Relaxed structures from a DFT study of Sc on Ir's site at the 1/2⟨110⟩ 60° dislocation in Ir (Fm-3m)

They can include metastable forms and reference structures, such as a clean host or a free molecule. Learned potentials proposed many of the starting structures, and made any amorphous part.

The defect in the dipole's cell (Ir629Sc), relaxed in PBEsol with the first 429 atoms held:
630
Lattice="41.2196 0 -0.6772 1.2199 26.5685 0.7014 0 0 8.1259" pbc="T T T"
Ir 34.02 0.874 -0.262
Ir 29.19 1.041 -0.292
Ir 24.336 1.26 -0.314
Ir 38.848 0.854 -0.192
Ir 35.643 3.057 -0.193
Ir 30.854 3.17 -0.224
Ir 26.027 3.374 -0.24
Ir 32.51 5.323 -0.163
Ir 27.737 5.492 -0.171
Ir 22.82 5.698 -0.175
Ir 40.429 3.069 -0.131
Ir 37.247 5.254 -0.142
Ir 34.148 7.5 -0.118
Ir 38.822 7.468 -0.115
Ir 29.502 7.641 -0.119
Ir 24.94 7.872 -0.109
Ir 20.484 8.04 -0.073
Ir 35.735 9.694 -0.085
Ir 40.367 9.702 -0.11
Ir 31.114 9.81 -0.072
Ir 26.536 10.019 -0.053
Ir 37.292 11.902 -0.063
Ir 38.824 14.131 -0.053
Ir 40.341 16.377 -0.074
Ir 41.806 18.627 -0.056
Ir 16.011 7.983 0.024
Ir 32.693 11.983 -0.032
Ir 28.119 12.183 -0.007
Ir 34.266 14.157 0.003
Ir 29.71 14.351 0.036
Ir 35.823 16.353 0.028
Ir 31.289 16.51 0.081
Ir 37.31 18.581 0.092
Ir 32.864 18.65 0.14
Ir 28.342 18.902 0.157
Ir 35.217 20.875 0.216
Ir 30.177 21.048 0.21
Ir 11.497 7.925 0.259
Ir 40.238 20.882 0.269
Ir 36.831 23.016 0.337
Ir 31.897 23.159 0.285
Ir 27.056 23.379 0.269
Ir 28.732 25.497 0.338
Ir 8.376 9.992 0.387
Ir 5.27 12.09 0.448
Ir 6.76 14.384 0.36
Ir 3.665 16.476 0.445
Ir 38.463 25.213 0.425
Ir 33.594 25.281 0.363
Ir 2.274 7.549 0.544
Ir 6.922 7.704 0.468
Ir 3.773 9.811 0.503
Ir 2.172 14.21 0.516
Ir 41.779 23.073 0.463
Ir 2.463 0.949 0.604
Ir 3.997 3.19 0.607
Ir 0.762 5.301 0.563
Ir 5.506 5.436 0.586
Ir 0.671 11.952 0.553
Ir 7.292 1.122 0.678
Ir 8.803 3.365 0.669
Ir 10.305 5.602 0.677
Ir 13.699 3.519 0.879
Ir 21.9 1.357 1.022
Ir 18.641 3.585 1.041
Ir 36.431 0.846 1.119
Ir 31.609 0.943 1.074
Ir 26.766 1.15 1.052
Ir 33.252 3.097 1.143
Ir 28.447 3.265 1.122
Ir 23.597 3.489 1.104
Ir 15.245 5.711 1.092
Ir 38.034 3.048 1.187
Ir 34.88 5.274 1.2
Ir 39.614 5.263 1.228
Ir 30.131 5.398 1.186
Ir 25.317 5.599 1.183
Ir 20.22 5.746 1.175
Ir 36.484 7.469 1.239
Ir 41.159 7.496 1.235
Ir 31.819 7.558 1.235
Ir 27.206 7.746 1.238
Ir 18.258 8.008 1.315
Ir 22.705 7.995 1.259
Ir 33.421 9.737 1.276
Ir 38.051 9.682 1.26
Ir 28.818 9.905 1.289
Ir 24.265 10.141 1.319
Ir 34.992 11.925 1.309
Ir 39.591 11.913 1.266
Ir 30.401 12.073 1.334
Ir 36.546 14.123 1.334
Ir 41.104 14.159 1.255
Ir 38.084 16.353 1.338
Ir 3.972 20.985 1.343
Ir 2.131 25.277 1.271
Ir 25.842 12.299 1.363
Ir 31.987 14.239 1.375
Ir 27.432 14.466 1.405
Ir 33.558 16.403 1.414
Ir 39.549 18.618 1.397
Ir 5.482 23.209 1.39
Ir 6.988 25.452 1.382
Ir 13.752 7.978 1.495
Ir 29.015 16.632 1.451
Ir 35.088 18.574 1.476
Ir 30.62 18.785 1.506
Ir 32.638 20.94 1.566
Ir 37.769 20.859 1.583
Ir 27.77 21.151 1.564
Ir 29.471 23.274 1.63
Ir 9.222 7.81 1.74
Ir 10.664 10.097 1.656
Ir 7.565 12.187 1.735
Ir 5.95 16.577 1.71
Ir 39.316 23.04 1.737
Ir 34.341 23.053 1.656
Ir 36.027 25.218 1.743
Ir 31.159 25.386 1.703
Ir 26.309 25.604 1.682
Ir 6.079 9.893 1.807
Ir 4.466 14.286 1.794
Ir 40.907 25.24 1.843
Ir 0.049 0.886 1.904
Ir 1.602 3.119 1.934
Ir 3.131 5.362 1.928
Ir 4.603 7.618 1.871
Ir 1.461 9.747 1.895
Ir 2.972 12.011 1.86
Ir 1.386 16.41 1.887
Ir 2.84 18.652 1.851
Ir 4.875 1.031 1.997
Ir 6.399 3.274 1.99
Ir 7.892 5.521 1.958
Ir 11.224 3.461 2.081
Ir 16.165 3.555 2.34
Ir 12.782 5.647 2.277
Ir 34.02 0.874 2.447
Ir 29.19 1.041 2.416
Ir 24.336 1.26 2.395
Ir 21.138 3.581 2.435
Ir 1.477 20.935 2.418
Ir 38.848 0.854 2.517
Ir 35.643 3.057 2.515
Ir 30.854 3.17 2.485
Ir 26.027 3.374 2.469
Ir 32.51 5.323 2.546
Ir 27.737 5.492 2.538
Ir 17.706 5.741 2.507
Ir 22.82 5.698 2.534
Ir 40.429 3.069 2.577
Ir 37.247 5.254 2.567
Ir 34.148 7.5 2.59
Ir 38.822 7.468 2.594
Ir 29.502 7.641 2.589
Ir 24.94 7.872 2.6
Ir 20.484 8.04 2.636
Ir 35.735 9.694 2.624
Ir 40.367 9.702 2.598
Ir 31.114 9.81 2.636
Ir 37.292 11.902 2.645
Ir 40.341 16.377 2.635
Ir 16.011 7.983 2.732
Ir 26.536 10.019 2.656
Ir 32.693 11.983 2.677
Ir 28.119 12.183 2.702
Ir 38.824 14.131 2.655
Ir 34.266 14.157 2.712
Ir 29.71 14.351 2.745
Ir 35.823 16.353 2.737
Ir 41.806 18.627 2.653
Ir 3.046 23.114 2.665
Ir 4.559 25.355 2.693
Ir 31.289 16.51 2.79
Ir 37.31 18.581 2.8
Ir 32.864 18.65 2.849
Ir 28.342 18.902 2.866
Ir 35.217 20.875 2.925
Ir 30.177 21.048 2.919
Ir 11.497 7.925 2.968
Ir 40.238 20.882 2.977
Ir 36.831 23.016 3.045
Ir 31.897 23.159 2.993
Ir 27.056 23.379 2.977
Ir 28.732 25.497 3.046
Ir 8.376 9.992 3.096
Ir 6.76 14.384 3.069
Ir 5.106 18.754 3.079
Ir 38.463 25.213 3.134
Ir 33.594 25.281 3.072
Ir 6.922 7.704 3.177
Ir 3.773 9.811 3.212
Ir 5.27 12.09 3.156
Ir 2.172 14.21 3.225
Ir 3.665 16.476 3.154
Ir 41.779 23.073 3.171
Ir 2.463 0.949 3.312
Ir 3.997 3.19 3.316
Ir 0.762 5.301 3.272
Ir 5.506 5.436 3.295
Ir 2.274 7.549 3.253
Ir 0.671 11.952 3.262
Ir 7.292 1.122 3.386
Ir 8.803 3.365 3.377
Ir 10.305 5.602 3.386
Ir 13.699 3.519 3.587
Ir 21.9 1.357 3.731
Ir 18.641 3.585 3.749
Ir 36.431 0.846 3.828
Ir 31.609 0.943 3.783
Ir 26.766 1.15 3.761
Ir 28.447 3.265 3.831
Ir 23.597 3.489 3.813
Ir 15.245 5.711 3.801
Ir 38.034 3.048 3.895
Ir 33.252 3.097 3.852
Ir 34.88 5.274 3.908
Ir 39.614 5.263 3.937
Ir 30.131 5.398 3.894
Ir 25.317 5.599 3.892
Ir 20.22 5.746 3.883
Ir 36.484 7.469 3.947
Ir 41.159 7.496 3.944
Ir 31.819 7.558 3.943
Ir 27.206 7.746 3.947
Ir 18.258 8.008 4.023
Ir 22.705 7.995 3.968
Ir 33.421 9.737 3.985
Ir 38.051 9.682 3.968
Ir 28.818 9.905 3.998
Ir 24.265 10.141 4.028
Ir 34.992 11.925 4.018
Ir 39.591 11.913 3.974
Ir 30.401 12.073 4.043
Ir 36.546 14.123 4.043
Ir 41.104 14.159 3.963
Ir 38.084 16.353 4.047
Ir 2.131 25.277 3.98
Ir 25.842 12.299 4.071
Ir 31.987 14.239 4.084
Ir 27.432 14.466 4.114
Ir 33.558 16.403 4.122
Ir 39.549 18.618 4.106
Ir 3.972 20.985 4.051
Ir 5.482 23.209 4.098
Ir 6.988 25.452 4.091
Ir 13.752 7.978 4.203
Ir 29.015 16.632 4.16
Ir 35.088 18.574 4.184
Ir 30.62 18.785 4.215
Ir 32.638 20.94 4.275
Ir 37.769 20.859 4.292
Ir 27.77 21.151 4.273
Ir 29.471 23.274 4.339
Ir 9.222 7.81 4.449
Ir 10.664 10.097 4.365
Ir 7.565 12.187 4.444
Ir 5.95 16.577 4.419
Ir 39.316 23.04 4.446
Ir 34.341 23.053 4.365
Ir 31.159 25.386 4.411
Ir 26.309 25.604 4.39
Ir 6.079 9.893 4.516
Ir 4.466 14.286 4.503
Ir 36.027 25.218 4.452
Ir 0.049 0.886 4.613
Ir 1.602 3.119 4.642
Ir 3.131 5.362 4.637
Ir 4.603 7.618 4.579
Ir 1.461 9.747 4.604
Ir 2.972 12.011 4.569
Ir 1.386 16.41 4.595
Ir 2.84 18.652 4.56
Ir 40.907 25.24 4.552
Ir 4.875 1.031 4.705
Ir 6.399 3.274 4.699
Ir 7.892 5.521 4.667
Ir 11.224 3.461 4.79
Ir 16.165 3.555 5.048
Ir 12.782 5.647 4.985
Ir 29.19 1.041 5.125
Ir 24.336 1.26 5.103
Ir 21.138 3.581 5.144
Ir 1.477 20.935 5.127
Ir 34.02 0.874 5.156
Ir 38.848 0.854 5.226
Ir 35.643 3.057 5.224
Ir 30.854 3.17 5.194
Ir 26.027 3.374 5.178
Ir 27.737 5.492 5.246
Ir 17.706 5.741 5.216
Ir 22.82 5.698 5.243
Ir 40.429 3.069 5.286
Ir 32.51 5.323 5.254
Ir 37.247 5.254 5.275
Ir 34.148 7.5 5.299
Ir 38.822 7.468 5.302
Ir 29.502 7.641 5.298
Ir 24.94 7.872 5.308
Ir 20.484 8.04 5.344
Ir 35.735 9.694 5.333
Ir 40.367 9.702 5.307
Ir 31.114 9.81 5.345
Ir 40.341 16.377 5.343
Ir 16.011 7.983 5.441
Ir 26.536 10.019 5.365
Ir 37.292 11.902 5.354
Ir 32.693 11.983 5.385
Ir 28.119 12.183 5.411
Ir 38.824 14.131 5.364
Ir 34.266 14.157 5.42
Ir 35.823 16.353 5.446
Ir 41.806 18.627 5.361
Ir 3.046 23.114 5.374
Ir 4.559 25.355 5.402
Ir 29.71 14.351 5.454
Ir 31.289 16.51 5.499
Ir 37.31 18.581 5.509
Ir 32.864 18.65 5.557
Ir 28.342 18.902 5.574
Ir 35.217 20.875 5.634
Ir 30.177 21.048 5.628
Ir 11.497 7.925 5.676
Ir 40.238 20.882 5.686
Ir 31.897 23.159 5.702
Ir 27.056 23.379 5.686
Ir 8.376 9.992 5.804
Ir 6.76 14.384 5.778
Ir 5.106 18.754 5.788
Ir 36.831 23.016 5.754
Ir 38.463 25.213 5.842
Ir 33.594 25.281 5.78
Ir 28.732 25.497 5.755
Ir 6.922 7.704 5.885
Ir 3.773 9.811 5.921
Ir 5.27 12.09 5.865
Ir 2.172 14.21 5.933
Ir 3.665 16.476 5.862
Ir 41.779 23.073 5.88
Ir 2.463 0.949 6.021
Ir 3.997 3.19 6.024
Ir 0.762 5.301 5.981
Ir 5.506 5.436 6.003
Ir 2.274 7.549 5.961
Ir 0.671 11.952 5.971
Ir 7.292 1.122 6.095
Ir 8.803 3.365 6.086
Ir 10.305 5.602 6.094
Ir 13.699 3.519 6.296
Ir 21.9 1.357 6.439
Ir 36.431 0.846 6.537
Ir 31.609 0.943 6.492
Ir 26.766 1.15 6.47
Ir 28.447 3.265 6.539
Ir 23.597 3.489 6.521
Ir 18.641 3.585 6.458
Ir 15.245 5.711 6.509
Ir 38.034 3.048 6.604
Ir 33.252 3.097 6.561
Ir 34.88 5.274 6.617
Ir 39.614 5.263 6.645
Ir 30.131 5.398 6.603
Ir 25.317 5.599 6.6
Ir 20.22 5.746 6.592
Ir 36.484 7.469 6.656
Ir 41.159 7.496 6.652
Ir 31.819 7.558 6.652
Ir 27.206 7.746 6.655
Ir 18.258 8.008 6.732
Ir 22.705 7.995 6.677
Ir 33.421 9.737 6.694
Ir 38.051 9.682 6.677
Ir 28.818 9.905 6.707
Ir 24.265 10.141 6.737
Ir 34.992 11.925 6.726
Ir 39.591 11.913 6.683
Ir 41.104 14.159 6.672
Ir 2.131 25.277 6.689
Ir 30.401 12.073 6.752
Ir 25.842 12.299 6.78
Ir 36.546 14.123 6.752
Ir 31.987 14.239 6.792
Ir 27.432 14.466 6.823
Ir 33.558 16.403 6.831
Ir 38.084 16.353 6.755
Ir 39.549 18.618 6.814
Ir 3.972 20.985 6.76
Ir 5.482 23.209 6.807
Ir 6.988 25.452 6.799
Ir 13.752 7.978 6.912
Ir 29.015 16.632 6.869
Ir 35.088 18.574 6.893
Ir 30.62 18.785 6.923
Ir 32.638 20.94 6.983
Ir 37.769 20.859 7.001
Ir 27.77 21.151 6.981
Ir 29.471 23.274 7.048
Ir 10.664 10.097 7.074
Ir 5.95 16.577 7.128
Ir 34.341 23.053 7.074
Ir 31.159 25.386 7.12
Ir 26.309 25.604 7.099
Ir 9.222 7.81 7.158
Ir 6.079 9.893 7.224
Ir 7.565 12.187 7.153
Ir 4.466 14.286 7.211
Ir 39.316 23.04 7.155
Ir 36.027 25.218 7.16
Ir 0.049 0.886 7.322
Ir 3.131 5.362 7.346
Ir 4.603 7.618 7.288
Ir 1.461 9.747 7.313
Ir 2.972 12.011 7.277
Ir 1.386 16.41 7.304
Ir 2.84 18.652 7.269
Ir 40.907 25.24 7.261
Ir 4.875 1.031 7.414
Ir 1.602 3.119 7.351
Ir 6.399 3.274 7.407
Ir 7.892 5.521 7.376
Ir 11.224 3.461 7.498
Ir 12.782 5.647 7.694
Ir 16.165 3.555 7.757
Ir 1.477 20.935 7.836
Ir 21.138 3.581 7.852
Ir 17.706 5.741 7.925
Ir 3.046 23.114 8.083
Ir 4.559 25.355 8.11
Ir 5.106 18.754 8.497
Ir 21.998 10.229 -0.011
Ir 23.565 12.402 0.024
Ir 17.475 10.242 0.074
Ir 19.005 12.487 0.069
Ir 25.146 14.569 0.064
Ir 15.953 14.685 0.139
Ir 20.556 14.694 0.09
Ir 26.728 16.739 0.108
Ir 22.121 16.884 0.119
Ir 12.946 10.177 0.213
Ir 14.444 12.431 0.158
Ir 11.351 14.57 0.23
Ir 23.712 19.074 0.158
Ir 25.386 21.241 0.206
Ir 9.858 12.287 0.305
Ir 23.893 25.695 0.314
Ir 12.145 1.305 0.774
Ir 17.029 1.388 0.948
Ir 19.733 10.258 1.377
Ir 21.285 12.467 1.398
Ir 22.852 14.648 1.431
Ir 15.215 10.217 1.49
Ir 16.724 12.462 1.462
Ir 13.652 14.637 1.535
Ir 18.258 14.681 1.454
Ir 24.43 16.826 1.469
Ir 15.176 16.903 1.52
Ir 19.802 16.922 1.478
Ir 12.015 19.035 1.527
Ir 26.038 19 1.512
Ir 16.707 19.131 1.521
Ir 21.407 19.121 1.501
Ir 8.785 21.143 1.482
Ir 13.539 21.285 1.502
Ir 18.264 21.343 1.538
Ir 10.289 23.389 1.457
Ir 15.069 23.545 1.504
Ir 11.817 25.632 1.455
Ir 12.153 12.371 1.579
Ir 9.053 14.482 1.645
Ir 10.542 16.765 1.585
Ir 7.397 18.868 1.625
Ir 23.011 21.309 1.555
Ir 24.654 23.469 1.613
Ir 19.866 23.556 1.581
Ir 16.654 25.747 1.566
Ir 21.484 25.75 1.647
Ir 9.719 1.218 2.072
Ir 14.585 1.355 2.225
Ir 19.47 1.399 2.348
Ir 21.997 10.229 2.698
Ir 23.564 12.402 2.733
Ir 17.474 10.244 2.783
Ir 19.006 12.478 2.779
Ir 25.147 14.57 2.773
Ir 15.953 14.682 2.847
Ir 20.55 14.696 2.8
Ir 26.728 16.74 2.816
Ir 17.491 16.903 2.842
Ir 22.117 16.891 2.829
Ir 6.395 21.055 2.807
Ir 11.167 21.219 2.85
Ir 7.887 23.302 2.781
Ir 12.689 23.464 2.838
Ir 9.406 25.545 2.773
Ir 12.945 10.176 2.922
Ir 14.445 12.427 2.865
Ir 11.347 14.569 2.937
Ir 12.855 16.839 2.896
Ir 9.705 18.96 2.924
Ir 14.353 19.093 2.867
Ir 19.065 19.142 2.856
Ir 23.721 19.074 2.869
Ir 25.383 21.241 2.915
Ir 20.64 21.344 2.899
Ir 15.898 21.352 2.864
Ir 17.474 23.557 2.904
Ir 14.23 25.707 2.858
Ir 9.858 12.285 3.013
Ir 8.243 16.679 2.994
Ir 22.262 23.53 2.952
Ir 23.895 25.696 3.022
Ir 19.069 25.766 2.969
Ir 12.145 1.306 3.484
Ir 17.029 1.387 3.657
Ir 19.733 10.257 4.088
Ir 21.285 12.469 4.106
Ir 22.851 14.649 4.139
Ir 15.216 10.218 4.199
Ir 16.726 12.469 4.17
Ir 13.64 14.614 4.243
Ir 18.252 14.702 4.174
Ir 24.428 16.827 4.177
Ir 15.16 16.873 4.221
Ir 19.794 16.928 4.191
Ir 12.034 19.034 4.243
Ir 26.039 19.001 4.222
Sc 16.71 19.136 4.217
Ir 21.386 19.122 4.22
Ir 8.788 21.142 4.19
Ir 13.548 21.279 4.214
Ir 18.288 21.373 4.24
Ir 10.29 23.388 4.165
Ir 15.08 23.527 4.222
Ir 11.82 25.63 4.163
Ir 12.155 12.374 4.287
Ir 10.547 16.769 4.292
Ir 7.396 18.868 4.335
Ir 23.005 21.306 4.263
Ir 24.653 23.468 4.322
Ir 19.888 23.579 4.291
Ir 16.652 25.742 4.274
Ir 9.053 14.483 4.354
Ir 21.482 25.748 4.356
Ir 9.719 1.218 4.78
Ir 14.584 1.355 4.934
Ir 19.47 1.399 5.057
Ir 21.997 10.229 5.406
Ir 23.564 12.402 5.441
Ir 17.474 10.244 5.491
Ir 19.006 12.478 5.484
Ir 25.147 14.57 5.481
Ir 20.549 14.696 5.508
Ir 26.728 16.74 5.525
Ir 22.117 16.89 5.537
Ir 6.395 21.055 5.516
Ir 7.887 23.301 5.489
Ir 12.688 23.464 5.546
Ir 9.407 25.545 5.481
Ir 12.945 10.176 5.63
Ir 14.444 12.427 5.577
Ir 11.348 14.569 5.649
Ir 15.953 14.681 5.556
Ir 12.855 16.839 5.605
Ir 17.49 16.903 5.56
Ir 9.705 18.96 5.63
Ir 14.352 19.093 5.585
Ir 19.064 19.144 5.577
Ir 23.721 19.074 5.574
Ir 11.167 21.219 5.558
Ir 25.383 21.241 5.624
Ir 20.64 21.344 5.608
Ir 15.898 21.354 5.585
Ir 17.474 23.556 5.613
Ir 14.23 25.706 5.563
Ir 9.858 12.285 5.722
Ir 8.243 16.678 5.702
Ir 22.262 23.531 5.664
Ir 23.895 25.696 5.731
Ir 19.07 25.766 5.68
Ir 12.146 1.305 6.194
Ir 17.029 1.388 6.366
Ir 19.733 10.259 6.798
Ir 21.285 12.467 6.814
Ir 22.852 14.649 6.846
Ir 15.215 10.217 6.908
Ir 16.725 12.461 6.879
Ir 13.652 14.637 6.949
Ir 18.257 14.681 6.889
Ir 24.43 16.826 6.885
Ir 15.177 16.902 6.921
Ir 19.801 16.923 6.903
Ir 26.037 19 6.932
Ir 16.707 19.131 6.915
Ir 21.406 19.122 6.936
Ir 8.785 21.143 6.897
Ir 13.538 21.285 6.926
Ir 18.263 21.343 6.939
Ir 10.29 23.389 6.873
Ir 15.07 23.545 6.939
Ir 11.817 25.632 6.871
Ir 12.153 12.371 6.997
Ir 10.543 16.765 7.001
Ir 7.397 18.868 7.046
Ir 12.014 19.034 6.963
Ir 23.012 21.309 6.972
Ir 24.654 23.469 7.031
Ir 19.866 23.556 6.996
Ir 16.654 25.747 6.983
Ir 9.053 14.483 7.063
Ir 21.483 25.75 7.066
Ir 9.717 1.218 7.489
Ir 14.582 1.357 7.642
Ir 19.469 1.398 7.765
Ir 6.394 21.056 8.224
Ir 7.886 23.302 8.198
Ir 9.406 25.545 8.19
Ir 12.859 16.841 8.313
Ir 17.487 16.922 8.265
Ir 9.714 18.961 8.339
Ir 14.372 19.096 8.288
Ir 19.044 19.14 8.28
Ir 11.161 21.225 8.266
Ir 15.904 21.332 8.287
Ir 20.636 21.342 8.316
Ir 12.681 23.466 8.254
Ir 17.473 23.552 8.322
Ir 14.235 25.698 8.275
Ir 8.241 16.679 8.411
Ir 22.258 23.529 8.371
Ir 19.069 25.762 8.387

The defect in the perfect supercell (Ir242Sc), relaxed in PBEsol with the first 39 atoms held:
243
Lattice="21.1117 0 1.3543 11.7287 19.9043 1.3543 0 0 8.1259" pbc="T T T"
Ir 7.037 6.635 1.354
Ir 8.601 8.846 1.354
Ir 7.819 4.423 2.709
Ir 9.383 6.635 2.709
Ir 6.255 8.846 2.709
Ir 10.947 8.846 2.709
Ir 17.202 11.058 2.709
Ir 21.894 11.058 2.709
Ir 18.766 13.27 2.709
Ir 20.33 15.481 2.709
Ir 7.037 6.635 4.063
Ir 8.601 8.846 4.063
Ir 19.548 11.058 4.063
Ir 24.239 11.058 4.063
Ir 21.112 13.27 4.063
Ir 7.819 4.423 5.417
Ir 9.383 6.635 5.417
Ir 6.255 8.846 5.417
Ir 10.947 8.846 5.417
Ir 17.202 11.058 5.417
Ir 21.894 11.058 5.417
Ir 18.766 13.27 5.417
Ir 20.33 15.481 5.417
Ir 7.037 6.635 6.772
Ir 8.601 8.846 6.772
Ir 19.548 11.058 6.772
Ir 24.239 11.058 6.772
Ir 21.112 13.27 6.772
Ir 7.819 4.423 8.126
Ir 9.383 6.635 8.126
Ir 6.255 8.846 8.126
Ir 10.947 8.846 8.126
Ir 17.202 11.058 8.126
Ir 21.894 11.058 8.126
Ir 18.766 13.27 8.126
Ir 20.33 15.481 8.126
Ir 19.548 11.058 9.48
Ir 24.239 11.058 9.48
Ir 21.112 13.27 9.48
Ir 0.021 0 0.005
Ir 2.37 0 1.363
Ir 7.036 0 1.355
Ir 11.723 -0.001 1.353
Ir 16.399 -0.001 1.359
Ir 3.913 2.215 1.353
Ir 8.601 2.211 1.354
Ir 13.294 2.21 1.354
Ir 17.977 2.229 1.36
Ir 5.475 4.425 1.354
Ir 10.165 4.424 1.354
Ir 14.857 4.423 1.354
Ir 11.728 6.635 1.354
Ir 16.418 6.641 1.352
Ir 13.293 8.844 1.353
Ir 10.164 11.056 1.354
Ir 14.855 11.06 1.353
Ir 11.731 13.263 1.353
Ir 13.292 15.481 1.354
Ir -0.002 -0.001 2.71
Ir 4.689 0 2.709
Ir 9.382 -0.001 2.71
Ir 14.05 0 2.718
Ir 18.768 0 2.694
Ir 1.562 2.209 2.708
Ir 6.259 2.212 2.708
Ir 10.943 2.213 2.708
Ir 15.639 2.209 2.712
Ir 20.322 2.2 2.699
Ir 3.128 4.423 2.708
Ir 12.509 4.424 2.707
Ir 17.193 4.446 2.718
Ir 21.893 4.422 2.707
Ir 4.692 6.635 2.709
Ir 14.073 6.636 2.708
Ir 18.767 6.639 2.707
Ir 23.458 6.635 2.709
Ir 15.638 8.847 2.709
Ir 20.33 8.848 2.709
Ir 25.021 8.846 2.709
Ir 7.818 11.056 2.709
Ir 12.511 11.057 2.71
Ir 26.583 11.056 2.708
Ir 9.381 13.264 2.708
Ir 14.076 13.268 2.708
Ir 23.456 13.268 2.709
Ir 28.149 13.265 2.711
Ir 10.955 15.458 2.718
Ir 15.639 15.481 2.708
Ir 25.017 15.479 2.71
Ir 29.713 15.479 2.709
Ir 12.509 17.693 2.712
Ir 17.205 17.692 2.708
Ir 21.893 17.692 2.709
Ir 26.584 17.693 2.709
Ir 31.282 17.673 2.715
Ir 2.37 0 4.053
Ir 7.038 0.001 4.062
Ir 11.732 0 4.062
Ir 16.422 0.001 4.062
Ir 3.913 2.215 4.063
Ir 8.601 2.213 4.063
Ir 13.289 2.217 4.062
Ir 17.983 2.21 4.063
Ir 5.475 4.424 4.062
Ir 10.165 4.424 4.063
Ir 14.849 4.425 4.063
Ir 19.546 4.42 4.062
Ir 11.728 6.636 4.063
Ir 16.421 6.632 4.063
Ir 21.111 6.635 4.062
Ir 13.291 8.847 4.063
Ir 17.984 8.85 4.062
Ir 22.676 8.847 4.063
Ir 10.165 11.054 4.063
Ir 14.858 11.057 4.063
Ir 11.728 13.272 4.063
Ir 16.421 13.268 4.063
Ir 25.803 13.268 4.064
Ir 13.3 15.479 4.063
Ir 17.984 15.48 4.063
Ir 22.674 15.48 4.063
Ir 27.368 15.482 4.062
Ir 14.86 17.687 4.064
Ir 19.548 17.691 4.063
Ir 24.235 17.689 4.063
Ir 28.938 17.703 4.056
Ir 0.022 0 5.412
Ir 4.698 0.001 5.418
Ir 9.384 0 5.417
Ir 14.051 0 5.408
Ir 18.764 -0.001 5.431
Ir 1.565 2.211 5.417
Ir 6.256 2.212 5.416
Ir 10.944 2.212 5.417
Ir 15.64 2.211 5.414
Ir 20.323 2.2 5.424
Ir 3.132 4.425 5.416
Ir 12.509 4.423 5.418
Ir 17.194 4.446 5.408
Ir 21.893 4.422 5.418
Ir 4.693 6.636 5.417
Ir 14.073 6.636 5.418
Ir 18.768 6.64 5.418
Ir 23.458 6.636 5.416
Ir 15.638 8.847 5.416
Ir 20.331 8.848 5.417
Ir 25.021 8.846 5.417
Ir 7.818 11.056 5.417
Ir 12.511 11.057 5.416
Ir 26.584 11.056 5.418
Ir 9.382 13.265 5.418
Ir 14.076 13.268 5.418
Ir 23.457 13.269 5.417
Ir 28.149 13.269 5.418
Ir 10.956 15.458 5.408
Ir 15.64 15.48 5.419
Ir 25.021 15.481 5.418
Ir 29.714 15.483 5.418
Ir 12.51 17.694 5.414
Ir 17.206 17.691 5.418
Ir 21.89 17.692 5.418
Ir 26.587 17.695 5.418
Ir 31.277 17.694 5.417
Ir 2.35 0 6.771
Ir 7.037 0 6.772
Ir 11.723 0 6.773
Ir 16.4 -0.001 6.766
Ir 3.908 2.212 6.771
Ir 8.601 2.211 6.771
Ir 13.294 2.21 6.771
Ir 17.978 2.231 6.765
Ir 5.474 4.424 6.771
Ir 10.163 4.423 6.771
Ir 14.857 4.423 6.772
Ir 19.548 4.425 6.771
Ir 11.728 6.634 6.771
Ir 16.418 6.641 6.773
Ir 21.111 6.638 6.769
Ir 13.293 8.844 6.773
Ir 17.985 8.848 6.771
Ir 22.677 8.848 6.772
Ir 10.164 11.056 6.772
Ir 14.855 11.06 6.773
Ir 11.731 13.263 6.774
Ir 16.421 13.27 6.771
Ir 25.803 13.269 6.771
Ir 13.292 15.481 6.772
Ir 17.984 15.481 6.772
Ir 22.674 15.479 6.772
Ir 27.368 15.482 6.773
Ir 14.855 17.694 6.772
Ir 19.548 17.693 6.772
Ir 24.236 17.689 6.772
Ir 28.938 17.703 6.781
Ir 4.697 0 8.124
Ir 9.384 0 8.125
Ir 14.07 0 8.126
Sc 18.766 0 8.126
Ir 1.565 2.212 8.125
Ir 6.256 2.213 8.125
Ir 10.947 2.212 8.126
Ir 15.647 2.205 8.125
Ir 20.342 2.229 8.124
Ir 3.131 4.424 8.127
Ir 12.51 4.423 8.125
Ir 17.202 4.427 8.125
Ir 21.909 4.444 8.125
Ir 4.693 6.637 8.126
Ir 14.074 6.634 8.126
Ir 18.766 6.634 8.125
Ir 23.456 6.633 8.125
Ir 15.638 8.848 8.126
Ir 20.33 8.848 8.125
Ir 25.02 8.845 8.126
Ir 7.818 11.056 8.126
Ir 12.511 11.055 8.126
Ir 26.586 11.058 8.126
Ir 9.383 13.27 8.126
Ir 14.075 13.27 8.126
Ir 23.456 13.268 8.126
Ir 28.15 13.265 8.125
Ir 10.947 15.477 8.127
Ir 15.639 15.481 8.126
Ir 25.017 15.48 8.124
Ir 29.713 15.479 8.126
Ir 12.502 17.698 8.127
Ir 17.202 17.692 8.126
Ir 21.893 17.692 8.127
Ir 26.583 17.692 8.127
Ir 31.284 17.674 8.12
Ir 19.548 4.424 9.479
Ir 21.111 6.638 9.482
Ir 17.985 8.848 9.48
Ir 22.674 8.846 9.48
Ir 16.421 13.27 9.48
Ir 25.804 13.271 9.481
Ir 17.985 15.481 9.48
Ir 22.675 15.48 9.481
Ir 27.352 15.459 9.481
Ir 14.855 17.694 9.481
Ir 19.548 17.694 9.481
Ir 24.241 17.692 9.481
Ir 28.918 17.674 9.482
